Relaxed surfaces of Ti3N6Mo2 (R-3m)

Miller indices refer to the conventional cell with roughly a = 2.9 Å, c = 45.2 Å. A slab's termination, or an adsorbate's site, needn't be the most stable one. Unless it was free, the lattice is the bulk crystal's, which may come from another functional.

A (0001) slab (2 Mo, 6 N and 3 Ti atoms), relaxed in r2SCAN:
11
Lattice="2.9426 0 0 -1.4713 2.5484 0 0 0 27.1158" pbc="T T F"
N 0 0 7.354
Mo 1.471 0.849 8.443
N 0 0 9.844
Ti 0 1.699 11.122
N 1.471 0.849 12.306
Ti 0 0 13.558
N 0 1.699 14.81
Ti 1.471 0.849 15.994
N 0 0 17.271
Mo 0 1.699 18.673
N 0 0 19.761

A (0001) slab with OH added as an adsorbate (1 H, 14 Mo, 42 N, 1 O and 21 Ti atoms), relaxed in r2SCAN with the first 42 atoms held:
79
Lattice="-1.4713 7.6451 0 -7.3565 2.5484 0 0 0 27.1158" pbc="T T F"
N 0 0 6.104
N -4.414 2.548 6.104
N -1.471 2.548 6.104
N -5.885 5.097 6.104
N -2.943 5.097 6.104
N -7.356 7.645 6.104
N -4.414 7.645 6.104
Mo -1.471 0.849 7.193
Mo -5.885 3.398 7.193
Mo -2.943 3.398 7.193
Mo -7.356 5.946 7.193
Mo -4.414 5.946 7.193
Mo -1.471 5.946 7.193
Mo -5.885 8.495 7.193
N 0 0 8.594
N -4.414 2.548 8.594
N -1.471 2.548 8.594
N -5.885 5.097 8.594
N -2.943 5.097 8.594
N -7.356 7.645 8.594
N -4.414 7.645 8.594
Ti -2.943 1.699 9.872
Ti -7.356 4.247 9.872
Ti -4.414 4.247 9.872
Ti -1.471 4.247 9.872
Ti -5.885 6.796 9.872
Ti -2.943 6.796 9.872
Ti -7.356 9.344 9.872
N -1.471 0.849 11.056
N -5.885 3.398 11.056
N -2.943 3.398 11.056
N -7.356 5.946 11.056
N -4.414 5.946 11.056
N -1.471 5.946 11.056
N -5.885 8.495 11.056
Ti 0 0 12.308
Ti -4.414 2.548 12.308
Ti -1.471 2.548 12.308
Ti -5.885 5.097 12.308
Ti -2.943 5.097 12.308
Ti -7.356 7.645 12.308
Ti -4.414 7.645 12.308
N -2.932 1.689 13.567
N -7.356 4.248 13.583
N -1.462 4.224 13.559
N -4.439 4.251 13.56
N -5.898 6.791 13.568
N -2.927 6.814 13.559
N -7.353 9.358 13.567
Ti -2.946 3.396 14.711
Ti -4.415 5.95 14.714
Ti -1.468 5.944 14.711
Ti -5.885 8.495 14.703
Ti -1.425 0.872 14.851
Ti -5.928 3.426 14.854
Ti -7.359 5.894 14.855
N -4.424 2.546 16.011
N -1.56 2.592 15.978
N -2.941 5.096 15.995
N -5.803 5.151 15.986
N -1.466 7.546 15.978
N -7.347 7.64 16.012
N -4.41 7.656 16.013
Mo -2.982 1.709 17.385
Mo -4.396 4.257 17.374
Mo -1.48 4.255 17.368
Mo -5.855 6.827 17.386
Mo -2.94 6.781 17.372
Mo -7.345 9.309 17.387
N -4.433 2.557 18.49
N -2.936 5.101 18.456
N -7.347 7.628 18.49
N -4.387 7.667 18.493
N -1.514 2.569 18.597
N -5.818 5.14 18.625
N -1.465 7.602 18.597
Mo -7.341 4.26 19.144
O -7.321 4.274 21.026
H -0.715 1.357 21.506

A (0001) slab (14 Mo, 42 N and 21 Ti atoms), relaxed in r2SCAN with the first 42 atoms held:
77
Lattice="-1.4713 7.6451 0 -7.3565 2.5484 0 0 0 27.1158" pbc="T T F"
N 0 0 6.104
N -4.414 2.548 6.104
N -1.471 2.548 6.104
N -5.885 5.097 6.104
N -2.943 5.097 6.104
N -7.356 7.645 6.104
N -4.414 7.645 6.104
Mo -1.471 0.849 7.193
Mo -5.885 3.398 7.193
Mo -2.943 3.398 7.193
Mo -7.356 5.946 7.193
Mo -4.414 5.946 7.193
Mo -1.471 5.946 7.193
Mo -5.885 8.495 7.193
N 0 0 8.594
N -4.414 2.548 8.594
N -1.471 2.548 8.594
N -5.885 5.097 8.594
N -2.943 5.097 8.594
N -7.356 7.645 8.594
N -4.414 7.645 8.594
Ti -2.943 1.699 9.872
Ti -7.356 4.247 9.872
Ti -4.414 4.247 9.872
Ti -1.471 4.247 9.872
Ti -5.885 6.796 9.872
Ti -2.943 6.796 9.872
Ti -7.356 9.344 9.872
N -1.471 0.849 11.056
N -5.885 3.398 11.056
N -2.943 3.398 11.056
N -7.356 5.946 11.056
N -4.414 5.946 11.056
N -1.471 5.946 11.056
N -5.885 8.495 11.056
Ti 0 0 12.308
Ti -4.414 2.548 12.308
Ti -1.471 2.548 12.308
Ti -5.885 5.097 12.308
Ti -2.943 5.097 12.308
Ti -7.356 7.645 12.308
Ti -4.414 7.645 12.308
N -2.934 1.692 13.565
N -7.357 4.247 13.585
N -1.463 4.227 13.557
N -4.436 4.251 13.558
N -5.895 6.792 13.565
N -2.929 6.813 13.558
N -7.355 9.355 13.565
Ti -2.943 3.4 14.718
Ti -4.412 5.946 14.718
Ti -1.473 5.945 14.718
Ti -5.885 8.495 14.702
Ti -1.435 0.87 14.83
Ti -5.922 3.419 14.829
Ti -7.356 5.904 14.828
N -4.427 2.545 16.01
N -1.556 2.593 15.974
N -5.804 5.148 15.974
N -2.942 5.097 16.001
N -7.346 7.635 16.009
N -1.468 7.55 15.975
N -4.409 7.659 16.013
Mo -2.969 1.697 17.399
Mo -4.404 4.253 17.387
Mo -1.479 4.254 17.386
Mo -5.874 6.821 17.396
Mo -2.942 6.785 17.391
Mo -7.339 9.322 17.396
N -4.421 2.551 18.489
N -2.941 5.097 18.467
N -7.354 7.637 18.489
N -4.406 7.652 18.492
N -1.585 2.609 18.64
Mo -7.355 4.248 18.616
N -5.775 5.169 18.64
N -1.462 7.516 18.64

A (0001) slab with H added as an adsorbate (1 H, 14 Mo, 42 N and 21 Ti atoms), relaxed in r2SCAN with the first 42 atoms held:
78
Lattice="-1.4713 7.6451 0 -7.3565 2.5484 0 0 0 27.1158" pbc="T T F"
N 0 0 6.104
N -4.414 2.548 6.104
N -1.471 2.548 6.104
N -5.885 5.097 6.104
N -2.943 5.097 6.104
N -7.356 7.645 6.104
N -4.414 7.645 6.104
Mo -1.471 0.849 7.193
Mo -5.885 3.398 7.193
Mo -2.943 3.398 7.193
Mo -7.356 5.946 7.193
Mo -4.414 5.946 7.193
Mo -1.471 5.946 7.193
Mo -5.885 8.495 7.193
N 0 0 8.594
N -4.414 2.548 8.594
N -1.471 2.548 8.594
N -5.885 5.097 8.594
N -2.943 5.097 8.594
N -7.356 7.645 8.594
N -4.414 7.645 8.594
Ti -2.943 1.699 9.872
Ti -7.356 4.247 9.872
Ti -4.414 4.247 9.872
Ti -1.471 4.247 9.872
Ti -5.885 6.796 9.872
Ti -2.943 6.796 9.872
Ti -7.356 9.344 9.872
N -1.471 0.849 11.056
N -5.885 3.398 11.056
N -2.943 3.398 11.056
N -7.356 5.946 11.056
N -4.414 5.946 11.056
N -1.471 5.946 11.056
N -5.885 8.495 11.056
Ti 0 0 12.308
Ti -4.414 2.548 12.308
Ti -1.471 2.548 12.308
Ti -5.885 5.097 12.308
Ti -2.943 5.097 12.308
Ti -7.356 7.645 12.308
Ti -4.414 7.645 12.308
N -2.942 1.699 13.564
N -7.357 4.247 13.564
N -4.409 4.249 13.562
N -1.471 4.247 13.564
N -5.885 6.791 13.562
N -2.947 6.798 13.562
N -7.356 9.344 13.556
Ti -1.479 0.84 14.741
Ti -5.875 3.405 14.73
Ti -2.947 3.41 14.742
Ti -7.344 5.944 14.741
Ti -1.484 5.951 14.73
Ti -5.883 8.482 14.731
Ti -4.414 5.946 14.793
N -4.417 2.552 16.018
N -5.871 5.106 16.025
N -2.957 5.104 16.026
N -7.351 7.646 16.018
N -4.412 7.628 16.025
N -1.472 7.641 16.018
N -1.47 2.548 16.063
Mo -7.356 9.343 17.348
Mo -2.941 1.678 17.351
Mo -7.337 4.258 17.351
Mo -1.488 4.258 17.35
Mo -4.414 4.187 17.547
Mo -5.935 6.827 17.543
Mo -2.888 6.824 17.546
N -4.405 2.544 18.509
N -7.356 2.558 18.51
N -5.837 5.123 18.538
N -2.988 5.125 18.539
N -7.361 7.641 18.509
N -4.413 7.592 18.538
N -1.469 2.548 18.569
H -1.468 2.548 19.584

A (0001) slab (14 Mo, 42 N and 21 Ti atoms), relaxed in r2SCAN with the first 42 atoms held:
77
Lattice="-1.4713 7.6451 0 -7.3565 2.5484 0 0 0 27.1158" pbc="T T F"
N 0 0 6.104
N -4.414 2.548 6.104
N -1.471 2.548 6.104
N -5.885 5.097 6.104
N -2.943 5.097 6.104
N -7.356 7.645 6.104
N -4.414 7.645 6.104
Mo -1.471 0.849 7.193
Mo -5.885 3.398 7.193
Mo -2.943 3.398 7.193
Mo -7.356 5.946 7.193
Mo -4.414 5.946 7.193
Mo -1.471 5.946 7.193
Mo -5.885 8.495 7.193
N 0 0 8.594
N -4.414 2.548 8.594
N -1.471 2.548 8.594
N -5.885 5.097 8.594
N -2.943 5.097 8.594
N -7.356 7.645 8.594
N -4.414 7.645 8.594
Ti -2.943 1.699 9.872
Ti -7.356 4.247 9.872
Ti -4.414 4.247 9.872
Ti -1.471 4.247 9.872
Ti -5.885 6.796 9.872
Ti -2.943 6.796 9.872
Ti -7.356 9.344 9.872
N -1.471 0.849 11.056
N -5.885 3.398 11.056
N -2.943 3.398 11.056
N -7.356 5.946 11.056
N -4.414 5.946 11.056
N -1.471 5.946 11.056
N -5.885 8.495 11.056
Ti 0 0 12.308
Ti -4.414 2.548 12.308
Ti -1.471 2.548 12.308
Ti -5.885 5.097 12.308
Ti -2.943 5.097 12.308
Ti -7.356 7.645 12.308
Ti -4.414 7.645 12.308
N -2.942 1.696 13.56
N -7.354 4.249 13.56
N -4.414 4.248 13.563
N -1.474 4.248 13.56
N -5.884 6.795 13.563
N -2.944 6.795 13.563
N -7.356 9.344 13.567
Ti -1.474 0.831 14.737
Ti -2.957 3.409 14.736
Ti -7.339 5.953 14.738
Ti -5.887 3.416 14.754
Ti -4.414 5.946 14.808
Ti -1.486 5.935 14.755
Ti -5.868 8.487 14.755
N -4.404 2.544 16.015
N -1.471 2.548 16.003
N -7.358 2.559 16.015
N -5.877 5.103 16.012
N -2.953 5.1 16.012
N -7.365 7.638 16.015
N -4.411 7.635 16.013
Mo -7.357 9.345 17.327
Mo -2.905 1.693 17.361
Mo -1.496 4.218 17.361
Mo -7.37 4.283 17.36
Mo -4.416 4.175 17.587
Mo -5.946 6.834 17.592
Mo -2.88 6.83 17.589
N -4.414 2.548 18.508
N -1.472 2.549 18.496
N -7.356 2.55 18.508
N -5.825 5.134 18.542
N -3.005 5.131 18.542
N -7.358 7.645 18.509
N -4.413 7.575 18.543
